Relaxed surfaces of Co3Ni5 (P2/m)

Miller indices refer to the conventional cell with roughly a = 5.0 Å, b = 3.5 Å, c = 5.5 Å, beta = 116.0°. A slab's termination, or an adsorbate's site, needn't be the most stable one. Unless it was free, the lattice is the bulk crystal's, which may come from another functional.

A (012) slab (18 Co and 30 Ni atoms, net moment 55.5 μB), relaxed in r2SCAN:
48
Lattice="4.9025 0 0 -2.2644 8.5847 0 0 0 24.0998" pbc="T T F"
Ni -0.082 1.483 7.04
Ni 2.383 1.485 7.043
Ni 3.642 3.629 7.049
Ni 1.305 7.934 7.048
Co 1.193 3.627 7.075
Co 0.023 5.758 7.088
Ni 2.469 5.773 7.056
Co -1.146 7.921 7.066
Co 1.165 0.745 9.009
Ni 3.628 0.754 9.046
Co 0.004 2.896 9.026
Ni 2.459 2.885 9.021
Ni 1.29 5.027 9.031
Co -1.163 5.052 9.02
Ni 0.097 7.18 9.032
Ni 2.555 7.186 9.03
Co 0.008 -0.001 11.035
Ni 2.457 0.001 11.043
Ni 1.292 2.137 11.028
Co 3.744 2.147 11.049
Ni 0.091 4.289 11.043
Ni 2.552 4.286 11.048
Co -1.091 6.429 11.034
Ni 1.36 6.444 11.061
Ni -0.986 7.834 13.039
Ni 0.086 1.407 13.052
Ni 2.547 1.404 13.057
Co 3.796 3.546 13.051
Ni 1.347 3.556 13.072
Ni 0.181 5.692 13.057
Co 2.63 5.694 13.065
Co 1.465 7.849 13.066
Co 3.801 0.641 15.08
Ni 1.348 0.666 15.069
Ni 0.179 2.808 15.078
Co 2.634 2.797 15.074
Ni -0.99 4.939 15.054
Co 1.473 4.949 15.091
Ni 0.277 7.098 15.068
Ni 2.721 7.092 15.069
Co 1.445 2.066 17.025
Co 1.52 6.357 17.033
Ni -2.095 8.505 17.044
Co 0.351 8.519 17.012
Ni 3.898 2.065 17.05
Ni 0.255 4.208 17.057
Ni 2.72 4.21 17.06
Ni -0.932 6.343 17.052

A (21-1) slab (18 Co and 30 Ni atoms, net moment 55.8 μB), relaxed in r2SCAN:
48
Lattice="6.449 0 0 -0.8784 6.5307 0 0 0 24.0991" pbc="T T F"
Ni -0.089 3.869 7.04
Ni 2.233 4.665 7.032
Ni 4.539 5.479 7.043
Ni 3.572 0.563 7.057
Co 5.882 1.402 7.077
Co 1.745 2.228 7.079
Co 4.055 3.03 7.066
Ni 0.387 6.287 7.058
Ni 5.019 0.29 9.038
Ni 0.874 1.108 9.034
Ni 3.168 1.925 9.037
Ni 5.49 2.75 9.028
Co 1.346 3.57 8.997
Co 3.655 4.375 9.014
Co -0.487 5.182 9.021
Ni 1.822 5.998 9.049
Co 0.007 0 11.049
Ni 4.623 1.633 11.045
Ni 0.494 2.448 11.031
Ni 2.787 3.268 11.037
Ni 0.957 4.901 11.045
Co 3.269 5.721 11.041
Co 2.319 0.803 11.052
Ni 5.086 4.091 11.053
Co 6.055 1.356 13.047
Ni 2.409 4.599 13.046
Ni 3.751 0.527 13.054
Co 1.917 2.16 13.051
Co 4.226 2.969 13.058
Ni 0.089 3.789 13.054
Ni 4.708 5.422 13.062
Ni 0.553 6.242 13.068
Ni 5.673 2.692 15.05
Ni 5.205 0.234 15.062
Ni 1.05 1.052 15.065
Ni 3.355 1.869 15.061
Co 1.534 3.508 15.078
Co 3.84 4.315 15.085
Co -0.3 5.12 15.102
Ni 2.005 5.94 15.071
Co 2.492 0.757 17.022
Ni 4.801 1.597 17.042
Ni 0.659 2.403 17.041
Co 3.44 5.661 17.033
Co -0.699 6.462 17.02
Ni 2.956 3.211 17.056
Ni 5.263 4.025 17.067
Ni 1.135 4.821 17.059

A (001) slab (18 Co and 30 Ni atoms, net moment 56 μB), relaxed in r2SCAN:
48
Lattice="4.9025 0 0 0 7.046 0 0 0 28.7355" pbc="T T F"
Ni 2.41 0 7.133
Ni 4.872 0 7.137
Co 1.209 1.74 8.287
Ni 3.665 1.767 8.268
Co 1.209 5.306 8.287
Ni 3.665 5.279 8.268
Ni 2.473 0 9.449
Co 0.031 3.523 9.413
Ni 2.475 3.523 9.433
Co 0.003 0 9.491
Ni 1.299 1.774 10.685
Co 3.752 1.776 10.702
Ni 1.299 5.272 10.685
Co 3.752 5.27 10.702
Ni 0.096 0 11.919
Ni 2.561 0 11.906
Ni 0.094 3.523 11.905
Ni 2.554 3.523 11.924
Co 3.809 1.758 13.127
Co 3.809 5.288 13.127
Ni 1.359 1.757 13.154
Ni 1.359 5.289 13.154
Ni 0.188 0 14.377
Co 2.638 0 14.371
Ni 0.186 3.523 14.359
Co 2.638 3.523 14.364
Co 1.467 1.765 15.608
Ni 3.917 1.766 15.581
Co 1.467 5.281 15.608
Ni 3.917 5.28 15.581
Ni 0.28 0 16.831
Ni 2.722 0 16.811
Ni 0.278 3.523 16.817
Ni 2.715 3.523 16.83
Co 1.524 1.747 18.033
Co 1.524 5.299 18.033
Ni 3.977 1.749 18.051
Ni 3.977 5.297 18.051
Co 0.371 3.523 19.245
Co 0.343 0 19.323
Ni 2.801 0 19.302
Ni 2.804 3.523 19.287
Co 4.067 1.783 20.448
Co 4.067 5.263 20.448
Ni 1.611 1.756 20.468
Ni 1.611 5.29 20.468
Ni 0.405 3.523 21.599
Ni 2.866 3.523 21.602

A (011) slab (24 Co and 40 Ni atoms, net moment 74.8 μB), relaxed in r2SCAN:
64
Lattice="4.9025 0 0 0.3737 12.0767 0 0 0 25.465" pbc="T T F"
Ni 2.814 11.981 7.134
Co 0.383 11.992 7.178
Ni 1.325 3.978 7.833
Co 1.569 10.032 7.799
Ni 4.027 10.03 7.769
Co 3.789 3.991 7.879
Ni 0.093 1.982 8.412
Ni 2.55 1.998 8.412
Ni 0.303 8.028 8.461
Ni 2.76 8.02 8.467
Co 1.494 6.011 9.067
Ni 3.954 6.016 9.112
Ni 1.651 12.044 9.181
Co 4.09 12.074 9.167
Ni 0.177 3.982 9.895
Co 2.61 3.992 9.9
Co 0.376 10.016 9.882
Ni 2.837 10.011 9.879
Ni 1.355 1.97 10.607
Co 3.802 1.955 10.567
Co 1.55 7.989 10.562
Ni 4.008 8.003 10.597
Ni 0.304 5.976 11.27
Ni 2.74 5.974 11.274
Ni 0.453 12.014 11.306
Ni 2.915 12.013 11.314
Ni 3.914 3.944 12.029
Co 1.467 3.96 12.041
Ni 1.66 9.976 12.008
Co 4.113 9.998 12.023
Ni 0.179 1.928 12.739
Co 2.63 1.931 12.745
Co 0.382 7.962 12.72
Ni 2.833 7.965 12.726
Co 1.545 5.933 13.424
Ni 4.001 5.949 13.436
Co 4.175 11.972 13.442
Ni 1.725 11.994 13.457
Ni 0.272 3.919 14.191
Ni 2.708 3.917 14.195
Ni 0.47 9.957 14.151
Ni 2.932 9.956 14.159
Co 1.462 1.904 14.903
Ni 3.906 1.891 14.868
Ni 1.657 7.924 14.858
Co 4.112 7.938 14.898
Co 0.402 5.901 15.565
Ni 2.835 5.911 15.57
Ni 0.549 11.959 15.586
Co 3.009 11.954 15.583
Ni 1.734 9.926 16.284
Co 4.198 9.896 16.298
Co 1.517 3.882 16.398
Ni 3.961 3.877 16.353
Ni 0.252 1.873 16.998
Ni 2.709 1.865 17.004
Ni 0.462 7.895 17.053
Ni 2.919 7.912 17.053
Ni 1.687 5.915 17.632
Co 4.126 5.903 17.586
Co 1.817 11.938 17.666
Ni 4.261 11.94 17.695
Ni 0.571 9.989 18.331
Co 3.003 9.978 18.287
